Relaxed structures: Cmcm La3TaO7(110) on R-3m SnSb2Te4(0001)

2 cells of La3TaO7(110) on 6 of SnSb2Te4(0001), with [001] along [10-10]; the film is strained by −3.1% and −3.5% in the plane and +2.6% along its normal. The learned potential PET-MAD placed the film on the substrate, for up to three pairs of terminations. DFT then relaxed up to 6 Å on each side of the interface, with the rest of the substrate held and the rest of the film rigid, and the same atoms of each slab alone.

The strained slab of Cmcm La3TaO7(110) alone (36 La, 84 O and 12 Ta atoms), relaxed in r2SCAN+rVV10:
132
Lattice="0 7.5049 0 -12.9988 0 0 0 0 34.56" pbc="T T F"
O -8.781 0.915 6.47
O -2.283 0.912 6.47
La -7.105 1.99 7.405
La -0.607 1.989 7.405
La -9.862 7.399 7.997
La -3.363 7.398 7.998
O -11.615 1.236 8.108
O -5.115 1.236 8.109
O -7.859 0.518 9.063
O -1.361 0.517 9.063
O -7.325 3.365 9.204
O -0.829 3.365 9.204
O -10.179 0.239 10.448
O -8.651 5.644 10.352
O -2.154 5.643 10.353
O -3.68 0.239 10.45
O -10.117 3.432 10.508
O -3.617 3.431 10.514
La -11.948 1.904 10.569
La -5.448 1.904 10.57
Ta -8.227 3.803 10.879
Ta -1.727 3.804 10.881
Ta -8.231 7.497 10.951
Ta -1.731 7.496 10.952
La -11.145 5.567 11.137
La -4.648 5.567 11.135
O -12.865 7.202 11.308
O -6.366 7.203 11.309
O -8.027 1.879 11.435
O -1.526 1.879 11.435
O -12.86 4.041 11.551
O -6.362 4.041 11.553
O -8.688 4.117 12.828
O -2.184 4.115 12.831
O -8.664 7.2 12.848
O -2.163 7.2 12.849
O -11.724 1.854 12.974
O -5.225 1.854 12.975
O -11.449 5.68 13.343
O -4.949 5.68 13.342
La -9.508 1.902 13.589
La -3.009 1.902 13.589
La -12.759 0.027 14.076
La -6.259 0.027 14.076
La -12.758 3.781 14.076
La -6.259 3.781 14.076
La -9.508 5.655 14.563
La -3.009 5.655 14.563
O -7.529 1.904 14.762
O -1.03 1.904 14.762
O -7.282 5.657 15.124
O -0.782 5.657 15.124
O -10.349 0.333 15.332
O -3.85 0.333 15.332
O -10.351 3.473 15.334
O -3.852 3.473 15.334
O -11.021 5.656 16.791
O -4.522 5.656 16.791
O -12.613 0.328 16.881
O -6.114 0.328 16.881
O -12.614 3.481 16.881
O -6.115 3.481 16.881
La -7.905 1.905 17.075
La -1.405 1.905 17.075
Ta -10.727 0.027 17.28
Ta -4.228 0.027 17.28
Ta -10.728 3.779 17.279
Ta -4.229 3.779 17.279
La -7.051 5.656 17.483
La -0.552 5.656 17.483
O -8.841 4.08 17.677
O -2.342 4.08 17.677
O -8.841 7.231 17.675
O -2.341 7.231 17.675
O -10.432 1.903 17.766
O -3.933 1.903 17.766
O -11.104 4.083 19.228
O -4.604 4.083 19.228
O -11.1 7.227 19.228
O -4.601 7.227 19.228
O -7.672 1.905 19.435
O -1.173 1.905 19.435
O -7.425 5.658 19.797
O -0.925 5.658 19.797
La -11.947 1.902 19.997
La -5.448 1.902 19.997
La -8.698 0.027 20.483
La -2.198 0.027 20.483
La -8.698 3.781 20.484
La -2.198 3.781 20.484
La -11.947 5.655 20.971
La -5.447 5.655 20.971
O -9.968 1.904 21.17
O -3.468 1.904 21.17
O -9.73 5.614 21.594
O -3.231 5.614 21.594
O -12.75 0.362 21.724
O -6.251 0.362 21.724
O -12.787 3.447 21.685
O -6.287 3.447 21.685
O -8.58 0.297 23.007
O -2.08 0.297 23.007
O -6.915 5.631 23.094
O -0.416 5.631 23.094
O -8.583 3.445 23.196
O -2.084 3.445 23.196
La -10.293 1.815 23.406
La -3.793 1.815 23.406
Ta -6.718 3.742 23.589
Ta -0.219 3.742 23.589
Ta -6.713 0.045 23.676
Ta -0.213 0.045 23.676
La -9.509 5.652 23.98
La -3.009 5.652 23.98
O -11.322 7.185 24.039
O -4.822 7.185 24.039
O -11.266 3.992 24.071
O -4.766 3.992 24.071
O -12.777 1.89 24.176
O -6.277 1.89 24.176
O -7.111 4.254 25.448
O -0.612 4.254 25.448
O -7.595 7.108 25.352
O -1.096 7.108 25.352
La -11.596 3.619 26.541
La -5.097 3.619 26.541
O -9.843 4.964 26.452
O -3.344 4.964 26.452
La -7.845 5.729 27.139
La -1.345 5.729 27.139
O -12.705 4.635 28.033
O -6.206 4.635 28.033
